Relaxed structures from a DFT study of the aqueous cleavage of the Si-N bond of Si(NH2)2(OH)-N(SiH3)2 (a cluster model of silicon nitride) by water; 3 further explicit waters

They can include metastable forms and fragments. Learned potentials proposed many of the starting structures.

The reactants' complex (19 H, 3 N, 5 O and 3 Si atoms, singlet), relaxed in B3LYP-D4 in a continuum of water:
30
pbc="F F F"
N -1.351 0.579 0.794
Si -0.158 -0.631 0.482
N 1.348 0.229 0.512
O -0.411 -1.34 -0.971
N -0.2 -1.989 1.56
Si -0.009 -1.753 3.275
Si -0.422 -3.609 0.954
O -0.381 0.375 -3.054
O 1.86 1.563 -1.889
O -1.84 2.179 -1.538
O 0.403 3.87 -1.541
H -1.124 1.281 1.5
H -2.296 0.238 0.977
H 2.18 -0.353 0.626
H 1.413 0.999 1.181
H -1.686 1.651 -0.714
H 1.177 -2.48 3.794
H 0.167 -0.302 3.528
H -1.199 -2.232 4.024
H 0.661 -4.02 0.028
H -0.388 -4.508 2.138
H -1.727 -3.788 0.274
H -1.001 1.026 -2.641
H 0.501 0.76 -2.858
H 2.811 1.536 -2.07
H 1.726 1.074 -1.026
H -1.128 2.858 -1.528
H -0.413 -0.76 -1.782
H 1.017 3.115 -1.71
H 0.47 4.431 -2.327

The products' complex (19 H, 3 N, 5 O and 3 Si atoms, singlet), relaxed in B3LYP-D4 in a continuum of water:
30
pbc="F F F"
N 0.151 0.692 -3.08
Si -0.721 -0.276 -1.578
N -1.631 -1.411 -0.215
O -2.097 -0.26 -2.537
N 0.823 -0.289 1.766
Si 2.293 -1.083 1.347
Si 0.052 -0.126 3.296
O 1.674 2.476 -0.636
O 0.319 -1.578 -1.767
O -2.255 1.748 1.145
O -0.413 0.888 -0.526
H 0.135 0.19 -3.974
H -0.324 1.585 -3.237
H 2.428 1.914 -0.403
H -1.966 -2.313 -0.567
H -2.905 -0.659 -2.186
H 2.976 -0.328 0.265
H 3.178 -1.147 2.539
H 2.107 -2.479 0.864
H -0.137 1.299 3.679
H -1.291 -0.766 3.329
H 0.906 -0.786 4.317
H -2.431 -0.937 0.217
H -0.976 -1.615 0.546
H 0.362 0.193 0.967
H -1.541 1.429 0.511
H -1.795 2.334 1.763
H 1.071 -1.478 -2.367
H 0.879 1.858 -0.601
H 1.129 0.922 -2.877

An intermediate (19 H, 3 N, 5 O and 3 Si atoms, singlet), relaxed in B3LYP-D4 in a continuum of water:
30
pbc="F F F"
N 1.454 0.653 1.514
Si 0.533 0.448 -0.283
N -0.228 0.374 -2.126
O 1.692 1.441 -0.97
N 0.925 -1.271 -0.315
Si 2.448 -1.78 -0.967
Si -0.261 -2.369 0.315
O -1.509 3.481 0.263
O -0.869 0.889 0.347
O -1.64 0.587 2.859
O -3.262 0.299 -0.629
H 1.386 1.609 1.877
H 2.447 0.399 1.525
H -1.032 -0.259 -2.172
H -0.569 1.294 -2.42
H 2.371 1.826 -0.4
H 2.574 -1.425 -2.406
H 3.581 -1.132 -0.255
H 2.577 -3.25 -0.83
H -0.551 -2.099 1.748
H -1.547 -2.268 -0.424
H 0.247 -3.756 0.189
H 0.438 0.065 -2.838
H -1.279 2.509 0.286
H 0.994 0.056 2.207
H -1.33 0.694 1.911
H -1.544 -0.36 3.035
H -3.278 -0.666 -0.709
H -2.422 3.509 -0.057
H -2.347 0.503 -0.273

An intermediate (19 H, 3 N, 5 O and 3 Si atoms, singlet), relaxed in B3LYP-D4 in a continuum of water:
30
pbc="F F F"
N 2.028 -0.618 -0.99
Si 0.327 -0.124 0.086
N 0.202 -1.837 0.383
O -0.136 0.579 -1.356
N 1.323 0.968 1.066
Si 1.8 2.5 0.414
Si 1.49 0.671 2.765
O -3.329 -0.98 -0.304
O -1.612 -2.852 -1.542
O -2.805 1.307 -1.738
O -1.174 0.127 0.959
H 2.761 -1.018 -0.398
H 2.437 0.2 -1.447
H 1.023 -2.435 0.325
H -0.363 -2.114 1.183
H -1.068 0.886 -1.425
H 2.641 3.193 1.424
H 0.643 3.38 0.104
H 2.588 2.344 -0.837
H 0.533 1.456 3.593
H 1.261 -0.767 3.045
H 2.857 1.035 3.219
H 1.835 -1.296 -1.733
H -3.143 0.472 -1.327
H -1.332 -2.557 -2.422
H -0.91 -2.511 -0.923
H -3.022 1.233 -2.68
H -2.875 -1.685 -0.817
H -1.385 1.059 1.111
H -2.598 -0.616 0.259

An intermediate (19 H, 3 N, 5 O and 3 Si atoms, singlet), relaxed in B3LYP-D4 in a continuum of water:
30
pbc="F F F"
N 0.415 1.633 0.404
Si 0.38 0.001 0.914
N 2.235 0.157 1.528
O -0.192 -0.444 2.417
N -1.569 -0.138 0.288
Si -2.767 0.672 1.342
Si -1.957 -1.856 -0.086
O 3.463 0.469 -1.133
O 0.763 -1.27 -0.059
O 1.307 -0.408 -2.369
O -1.05 0.753 -2.424
H -0.296 2.069 -0.172
H 1.262 2.193 0.424
H -0.148 0.291 -2.476
H 2.417 0.907 2.204
H 0.423 -0.446 3.163
H -3.92 1.072 0.501
H -3.211 -0.306 2.357
H -2.172 1.866 1.972
H -1.453 -2.747 0.973
H -3.443 -1.939 -0.084
H -1.479 -2.211 -1.433
H 2.574 -0.712 1.949
H 2.825 0.332 0.693
H -1.537 0.321 -0.651
H 0.987 -0.997 -1.043
H 3.624 1.379 -1.422
H 1.465 -1.081 -3.045
H 2.666 0.157 -1.673
H -1.612 0.284 -3.057
